Relaxed structures: amorphous B66P19Al15 oxide

A learned potential made each cell by melting and quenching, and DFT then relaxed it at 0 K.

A cell of the glass, with its volume free (Al6B25O64P7), relaxed in r2SCAN+rVV10:
102
Lattice="10.9711 0 0 0 10.9711 0 0 0 10.9711" pbc="T T T"
O 1.822 7.352 0.04
O 2.251 5.053 0.251
O 7.35 5.821 0.296
B 9.475 8.722 0.269
B 8.117 2.883 0.412
B 2.664 6.363 0.461
B 0.504 7.34 0.487
O 10.676 1.168 0.551
O 2.256 1.122 0.724
O 6.341 8.314 0.685
O 8.029 1.632 0.892
Al 8.933 0.216 1.113
O 1.018 3.228 1.064
P 0.917 1.72 1.202
O 3.782 6.682 1.163
O 8.664 8.243 1.199
O 8.418 3.901 1.288
B 1.798 4.389 1.345
B 7.986 5.203 1.254
O 0.107 6.621 1.553
B 7.35 8.697 1.579
O 7.436 10.194 1.847
B 4.322 6.484 2.395
O 8.306 5.832 2.501
O 1.921 4.842 2.596
O 9.918 10.711 2.556
O 5.197 5.462 2.672
O 0.898 1.338 2.755
O 7.056 8.048 2.902
B 6.657 10.694 2.912
Al 0.953 6.251 3.016
O 5.356 10.219 2.966
O 4.049 7.331 3.427
P 10.662 0.626 3.515
P 7.785 6.855 3.492
O 1.709 7.729 3.529
B 2.962 8.188 3.574
O 7.174 0.581 3.788
O 3.251 9.504 3.841
B 5.705 5.324 3.926
B 4.452 10.125 3.972
O 9.798 1.741 4.069
O 0.117 5.626 4.425
O 6.747 6.115 4.397
O 8.956 7.255 4.351
O 0.39 10.812 4.62
Al 8.128 1.661 4.686
O 7.366 3.206 4.8
O 5.282 4.356 4.789
O 4.735 10.694 5.21
B 6.237 3.575 5.378
O 9.786 9.191 5.393
O 3.088 1.428 5.499
B 0.053 9.706 5.456
B 9.222 7.891 5.658
B 4.155 0.658 5.934
O 1.45 3.126 5.858
P 0.141 5.863 5.9
B 2.626 2.537 6.136
O 1.037 9.327 6.301
O 8.468 1.178 6.362
O 1.58 6.06 6.416
O 10.221 6.986 6.367
O 8.03 7.871 6.435
B 0.255 3.296 6.47
O 10.614 4.522 6.558
O 5.911 3.096 6.667
O 10.635 2.202 7.038
O 4.744 1.015 7.172
O 3.411 3.122 7.152
B 2.176 6.965 7.339
O 5.899 8.482 7.375
P 9.163 1.877 7.509
P 4.805 2.521 7.525
O 3.496 6.91 7.463
B 0.731 8.917 7.611
O 8.508 3.215 7.801
P 7.366 8.287 7.762
O 1.362 7.791 8.058
O 7.967 9.632 8.189
Al 4.444 8.113 8.259
O 10.837 9.627 8.329
O 7.053 4.849 8.608
O 3.621 9.608 8.59
O 9.301 1.005 8.721
B 7.775 3.801 8.898
O 7.515 7.296 8.89
O 5.104 2.746 8.963
Al 9.395 10.242 8.953
B 3.95 10.275 9.699
O 3.61 0.643 9.85
Al 6.411 6.001 9.814
O 5.127 7.498 9.82
O 7.9 3.111 10.056
B 4.632 3.56 10.118
O 5.018 4.786 10.251
O 4.724 9.734 10.709
O 9.184 10.024 10.716
B 3.281 1.525 10.797
O 10.622 8.18 10.781
B 5.389 8.527 10.763
O 3.794 2.784 10.925

A cell of the glass, with its volume free (Al5B24O61P7), relaxed in r2SCAN+rVV10:
97
Lattice="10.7985 0 0 0 10.7985 0 0 0 10.7985" pbc="T T T"
O 4.112 0.023 0.147
B 5.447 2.227 0.261
O 0.026 1.774 0.37
O 8.441 1.105 0.544
O 4.253 2.795 0.61
P 9.915 0.582 0.76
O 6.221 1.695 1.276
B 7.311 0.914 1.371
B 3.89 10.566 1.494
O 0.31 8.339 1.597
O 4.734 9.752 2.099
O 2.825 0.358 2.164
O 10.092 0.381 2.26
B 10.563 7.375 2.316
O 7.384 10.757 2.372
O 9.222 7.13 2.493
O 7.046 8.074 2.773
O 2.82 2.597 2.947
O 0.561 6.358 2.936
B 2.419 1.263 3.062
B 8.353 8.031 3.061
Al 6.092 9.487 3.058
O 2.469 4.898 3.357
Al 8.891 10.585 3.369
B 2.137 3.583 3.592
O 5.834 4.647 3.621
P 1.872 6.3 3.738
O 2.829 7.379 3.725
O 8.932 8.99 3.922
O 1.523 0.951 4.073
O 8.547 1.075 4.502
O 1.143 3.273 4.476
O 5.83 9.974 4.698
B 0.973 1.945 4.842
O 6.399 2.419 4.791
P 5.833 3.956 4.879
O 1.313 6.061 5.264
P 7.772 1.94 5.414
O 4.376 3.755 5.499
O 8.531 3.249 5.69
O 9.606 6.312 5.681
B 4.986 9.532 5.673
O 0.182 1.684 5.913
O 7.392 7.245 5.858
O 6.611 4.56 6.108
B 8.698 7.279 6.189
O 3.994 10.286 6.184
P 0.192 5.909 6.297
O 5.227 8.275 6.265
O 2.969 1.947 6.458
B 7.844 4.139 6.59
B 6.353 7.659 6.682
O 1.088 8.954 6.675
O 7.502 1.337 6.777
P 3.917 3.037 6.837
O 0.116 4.483 6.759
O 9.214 8.166 7.053
B 0.332 1.427 7.246
Al 3.037 0.277 7.34
B 8.895 9.476 7.25
O 7.574 9.823 7.31
O 9.899 10.355 7.404
B 6.966 0.222 7.475
O 5.2 2.582 7.512
O 0.506 6.727 7.538
O 1.237 0.362 7.605
B 0.453 9.864 7.586
O 3.192 4.08 7.714
B 1.181 8.023 7.731
O 8.372 4.377 7.762
O 6.398 7.29 8.025
Al 10.01 3.795 8.108
O 10.562 2.172 8.206
O 2.539 7.608 8.181
O 5.915 0.38 8.254
O 4.665 5.791 8.314
B 5.224 6.989 8.626
B 5.224 1.574 8.677
B 3.803 4.858 8.739
O 0.563 8.925 8.779
O 3.773 1.252 8.855
O 3.191 9.889 8.891
P 3.121 8.402 9.352
O 4.568 7.865 9.511
O 10.372 4.667 9.592
O 5.862 2.173 9.776
B 3.257 0.331 9.909
B 10.397 5.886 9.917
O 3.563 4.583 10.024
O 1.905 0.634 10.273
O 10.417 7.069 10.287
O 2.305 8.336 10.616
B 1.36 1.779 10.703
O 1.967 3 10.74
B 3.268 3.419 10.72
Al 0.454 8.665 10.66
O 10.177 10.165 10.724

A cell of the glass, with its volume free (Al6B25O64P7), relaxed in r2SCAN+rVV10:
102
Lattice="10.8377 0 0 0 10.8377 0 0 0 10.8377" pbc="T T T"
O 5.591 5.918 0.003
O 7.269 4.229 0.134
O 9.329 10.021 0.19
B 4.426 2.685 0.33
O 0.185 6.171 0.447
B 4.563 6.659 0.395
O 5.701 2.458 0.648
Al 1.323 4.965 0.799
O 3.274 2.365 0.908
B 6.6 5.277 0.864
O 1.723 0.601 1.152
B 8.653 9.669 1.321
O 7.282 9.773 1.356
O 7.494 6.243 1.457
B 2.823 1.217 1.597
O 0.783 3.575 1.687
O 2.672 5.471 1.709
O 4.322 7.116 1.654
O 5.821 4.583 2.016
O 5.122 9.88 2.303
B 3.427 6.345 2.371
O 9.413 9.243 2.387
B 6.451 10.089 2.397
O 3.611 0.801 2.621
B 7.819 6.329 2.757
B 4.01 10.37 2.952
P 0.477 3.354 3.14
O 7.314 2.794 3.23
P 6.574 4.107 3.245
O 9.827 3.389 3.345
O 8.392 7.348 3.399
B 9.251 8.409 3.439
O 7.044 10.63 3.514
O 1.136 2.032 3.608
O 7.534 5.244 3.646
O 3.416 6.46 3.748
O 3.342 9.567 3.812
B 0.46 0.822 4.013
O 1.153 4.455 4.006
O 9.969 0.865 4.085
Al 8.805 2.191 4.174
O 5.437 3.99 4.313
O 1.265 10.645 4.38
B 6.64 0.514 4.597
O 10.015 8.534 4.571
B 2.257 9.75 4.649
B 2.981 5.926 4.882
O 5.378 0.73 4.988
O 7.708 1.133 5.247
B 0.789 4.917 5.34
O 1.689 6.184 5.459
O 10.276 5.133 5.599
O 3.76 5.134 5.701
O 2.986 2.135 5.804
O 8.897 3.124 5.84
P 5.246 4.596 5.792
O 2.232 8.964 5.755
B 9.665 8.189 5.859
O 6.22 5.609 6.149
O 8.336 8.297 6.21
Al 4.689 1.638 6.273
B 9.342 4.386 6.27
O 1.327 3.984 6.403
Al 1.423 7.683 6.511
O 5.17 3.321 6.632
P 1.921 2.637 6.72
Al 8.213 1.734 6.825
O 10.585 7.832 6.782
O 0.83 1.619 6.97
B 7.708 7.893 7.338
O 8.797 4.796 7.428
O 4.1 0.513 7.491
O 6.682 1.399 7.625
O 6.6 8.689 7.683
O 9.497 1.158 7.79
O 4.836 7.127 8.042
O 2.298 7.286 8.047
B 10.777 1.323 8.127
O 2.646 2.877 8.148
B 5.409 8.397 8.149
O 8.07 6.919 8.189
B 8.929 5.86 8.295
O 3.526 5.166 8.428
P 3.508 6.722 8.707
O 4.572 9.283 8.795
P 4.279 10.805 8.876
B 6.531 1.413 8.964
P 3.016 3.916 9.218
O 0.538 1.267 9.305
O 9.829 5.714 9.297
O 5.506 0.637 9.551
O 3.082 0.121 9.74
O 7.284 2.23 9.739
O 4.269 3.388 9.902
O 1.867 4.291 10.065
O 0.657 9.451 10.147
O 3.551 6.974 10.214
B 10.206 6.597 10.305
O 9.724 7.864 10.266
Al 1.375 0.166 10.351
B 10.241 9.113 10.483
B 6.778 3.003 10.76

A cell of the glass, with its volume free (Al5B24O61P7), relaxed in r2SCAN+rVV10:
97
Lattice="10.8396 0 0 0 10.8396 0 0 0 10.8396" pbc="T T T"
B 4.126 0.7 0.195
O 5.513 1.308 0.212
O 2.568 9.041 0.312
O 6.211 7.566 0.441
O 0.934 2.499 0.525
B 2.324 2.73 0.46
O 3.247 1.674 0.896
O 9.454 2.269 0.937
O 8.908 7.493 0.859
P 9.595 8.793 1.131
O 2.663 4 1.186
B 10.779 2.116 1.333
B 3.083 9.634 1.431
O 4.125 10.531 1.352
Al 7.354 6.962 1.555
O 0.164 8.619 1.67
O 1.991 6.342 1.854
O 7.485 5.306 1.988
O 8.818 9.667 2.165
P 2.176 4.897 2.302
O 0.171 1.502 2.529
Al 4.06 1.29 2.627
O 2.561 9.29 2.675
Al 0.92 7.437 2.759
O 0.839 4.357 2.876
B 6.837 4.582 2.909
O 4.496 2.889 3.022
O 7.237 8.03 2.963
B 7.822 9.205 3.035
O 10.421 6.387 3.157
B 4.481 4.177 3.27
O 5.567 4.992 3.319
B 10.492 5.068 3.286
O 3.231 4.867 3.426
O 5.414 0.48 3.545
O 7.363 3.437 3.47
O 2.74 0.683 3.575
B 10.253 1.272 3.639
B 8.687 3.221 3.699
B 2.543 10.247 3.727
O 9.526 4.292 3.804
O 9.113 1.948 3.947
O 7.534 10.17 3.997
O 1.664 7.413 4.396
O 10.693 0.274 4.459
P 6.171 10.572 4.578
O 10.076 8.923 4.921
O 5.336 9.286 4.929
O 2.363 9.723 5.022
P 2.34 8.238 5.432
B 10.252 10.229 5.372
O 3.768 7.73 5.693
B 9.364 8.033 5.669
B 5.068 8.229 5.762
O 6.464 0.462 5.866
O 8.043 8.305 5.945
O 9.923 6.872 6.128
O 5.9 7.513 6.543
B 7.258 7.43 6.639
O 10.082 10.412 6.712
O 1.6 8.23 6.775
O 9.488 4.65 7.12
O 10.237 1.909 7.202
O 4.748 2.215 7.234
Al 5.629 0.732 7.368
P 9.398 6.133 7.444
O 7.818 6.446 7.409
B 10.121 0.645 7.586
O 4.758 10.126 7.773
O 3.656 4.151 8.029
Al 10.293 3.407 8.053
O 1.145 3.943 8.127
B 2.026 8.121 8.104
B 4.626 3.132 8.162
O 3.01 7.255 8.383
O 10.081 6.624 8.639
O 6.66 1.084 8.796
O 9.965 0.299 8.928
P 2.39 4.105 8.935
O 1.476 8.967 8.992
B 4.528 9.974 9.111
O 5.405 3.183 9.344
B 3.266 6.499 9.493
O 9.543 3.29 9.591
O 2.37 5.441 9.701
O 3.837 0.168 9.766
O 4.985 8.892 9.774
P 6.287 2.024 9.937
O 2.657 2.947 9.872
B 10.424 10.482 9.985
B 1.694 9.533 10.23
O 4.299 6.658 10.308
B 5.199 7.728 10.454
O 0.858 10.572 10.51
O 7.487 2.653 10.601
B 8.92 2.757 10.614
O 9.546 9.651 10.682

A cell of the glass, with its volume free (Al6B25O64P7), relaxed in r2SCAN+rVV10:
102
Lattice="10.9503 0 0 0 10.9503 0 0 0 10.9503" pbc="T T T"
B 7.86 2.726 0.034
B 1.375 4.05 0.024
O 10.813 10.42 0.002
O 0.095 4.347 0.121
O 5.82 10.219 0.132
B 0.906 9.604 0.326
O 7.599 8.586 0.383
O 6.784 5.337 0.629
O 5.266 7.969 0.659
B 10.273 0.496 0.771
O 8.879 0.463 0.853
O 2.259 4.601 1
B 5.901 0.127 1.169
O 4.912 1.078 1.335
O 7.369 2.99 1.318
O 0.022 1.463 1.371
B 7.841 7.953 1.519
O 1.538 9.875 1.526
B 5.633 7.252 1.729
P 6.912 4.41 1.762
B 3.723 0.784 1.915
O 9.194 7.79 1.943
O 2.734 1.672 2.001
O 6.9 0.129 2.114
B 8.228 0.393 2.059
O 4.698 6.405 2.338
B 2.611 9.56 2.272
O 6.864 7.452 2.353
O 3.639 10.403 2.439
O 5.499 4.124 2.466
P 1.997 4.705 2.519
Al 1.129 1.826 2.62
B 4.584 5.113 2.643
O 1.411 6.144 2.727
O 7.802 4.831 2.915
O 1.068 3.641 2.992
O 2.643 8.344 3.006
O 8.938 0.509 3.215
O 3.364 4.663 3.209
O 0.243 8.18 3.315
P 9.67 7.798 3.408
P 1.599 7.436 3.673
O 9.606 6.446 4.084
O 8.957 8.887 4.135
O 0.866 1.078 4.171
B 8.606 1.013 4.445
O 8.044 2.253 4.486
Al 8.136 5.525 4.458
O 3.141 0.946 4.794
B 1.806 0.808 5.071
O 1.813 7.112 5.069
O 7.118 6.765 5.23
B 4.148 0.176 5.308
O 5.404 0.801 5.359
B 7.617 3.063 5.496
O 8.892 0.348 5.592
O 8.127 4.292 5.632
Al 9.036 9.604 5.75
O 3.914 9.917 5.848
B 5.554 1.822 6.223
O 6.56 2.695 6.33
O 1.463 0.355 6.381
O 10.445 8.855 6.391
O 7.634 8.876 6.528
P 7.313 7.4 6.591
O 0.519 2.476 6.809
B 0.494 1.122 7.02
O 4.506 2.003 7.212
B 10.435 3.295 7.271
O 10.527 4.621 7.269
O 5.893 7.304 7.271
B 0.27 8.351 7.308
Al 3.023 9.683 7.295
O 8.318 6.644 7.424
O 1.544 8.801 7.704
O 10.506 0.544 7.842
O 9.318 2.619 7.783
B 9.352 1.278 8.069
Al 9.745 5.909 8.118
O -0.001 7.26 8.178
O 3.919 8.419 8.225
O 3.459 0.039 8.405
P 4.453 1.155 8.503
O 8.248 0.654 8.585
P 5.205 7.747 8.615
O 5.889 0.625 8.67
Al 1.535 7.625 9.14
B 7.12 1.112 9.171
O 2.465 6.184 9.339
O 4.87 6.413 9.285
B 3.697 5.675 9.413
O 6.176 8.545 9.423
O 4.013 4.354 9.594
O 3.984 2.039 9.653
O 9.438 5.395 9.719
B 3.294 3.24 9.78
O 1.961 3.217 10.068
O 7.029 1.976 10.199
B 9.803 4.342 10.436
O 1.323 8.566 10.527
O 9.045 3.214 10.6
B 6.225 8.856 10.942

A cell of the glass, with its volume free (Al6B25O64P7), relaxed in r2SCAN+rVV10:
102
Lattice="10.6457 0 0 0 10.6457 0 0 0 10.6457" pbc="T T T"
B 7.732 8.873 0.047
B 3.855 9.778 0.249
B 6.07 0.15 0.263
B 10.098 8.142 0.381
P 2.107 7.749 0.467
O 0.787 8.555 0.485
O 7.316 10.281 0.48
O 5.755 1.438 0.551
O 6.863 7.924 0.556
B 0.224 0.958 0.715
O 1.484 1.698 0.847
O 9.103 8.952 0.775
Al 8.83 4.667 0.864
O 7.995 3.149 1.067
B 6.816 6.756 1.231
O 3.207 10.573 1.176
B 5.156 2.257 1.434
O 3.768 2.384 1.444
O 7.833 5.911 1.454
P 2.676 1.308 1.695
O 5.528 6.417 1.696
O 10.135 0.688 1.779
O 10.293 4.28 1.78
O 2.495 7.574 1.931
Al 8.617 10.477 1.971
O 5.876 2.98 2.347
P 7.468 2.668 2.416
O 7.581 1.188 2.56
O 0.932 6.044 2.726
B 5.243 5.91 2.89
B 1.666 7.145 3.002
O 2.412 1.154 3.146
P 0.384 4.617 3.065
O 3.956 5.521 3.203
O 1.586 3.716 3.338
O 8.239 9.506 3.345
O 8.027 3.417 3.582
O 6.222 5.783 3.895
O 6.057 8.804 3.874
O 1.518 7.917 4.075
B 7.184 9.611 4.171
O 10.127 4.746 4.286
O 3.825 8.197 4.295
O 0.096 2.006 4.517
Al 1.796 2.264 4.477
B 3.664 5.088 4.461
B 2.567 8.519 4.743
B 4.989 8.814 4.715
O 2.546 5.511 5.064
Al 8.801 3.891 5.165
O 4.647 4.346 5.152
O 7.072 10.462 5.249
P 5.96 5.198 5.323
B 10.01 1.387 5.442
O 3.109 1.608 5.495
O 7.136 4.373 5.746
O 2.318 9.374 5.749
O 10.214 0.163 5.876
O 5 9.432 5.918
O 9.004 2.273 6.034
B 1.642 5.001 5.961
O 1.633 3.67 6.264
O 5.604 6.3 6.277
B 6.067 10.368 6.265
O 5.372 1.071 6.517
O 0.798 5.919 6.496
P 3.886 1.323 6.78
O 9.293 4.867 6.858
B 2.983 9.457 6.946
O 9.078 9.141 7.089
B 10.289 5.756 7.177
O 7.382 7.522 7.233
B 9.848 10.385 7.199
B 8.557 1.919 7.394
O 3.289 0.06 7.492
O 6.67 9.958 7.569
B 6.244 6.686 7.679
O 3.072 8.349 7.729
O 3.661 2.469 7.766
P 7.756 8.894 7.787
O 8.968 0.747 7.86
Al 2.005 3.111 7.953
O 7.865 2.824 8.085
B 3.939 7.389 8.147
O 0.36 10.218 8.051
Al 8.008 4.516 8.163
O 10.174 6.528 8.32
O 5.259 7.534 8.275
O 0.957 1.871 8.425
O 6.688 5.558 8.365
O 3.371 6.15 8.436
B 0.457 0.688 8.833
O 1.844 4.462 9.055
B 2.419 5.643 9.214
O 8.009 8.791 9.298
B 9.711 6.12 9.509
O 9.064 4.902 9.701
O 10.608 0.534 10.127
O 1.983 6.443 10.37
O 5.084 9.961 10.429
O 3.193 8.623 10.48
O 9.875 6.868 10.628
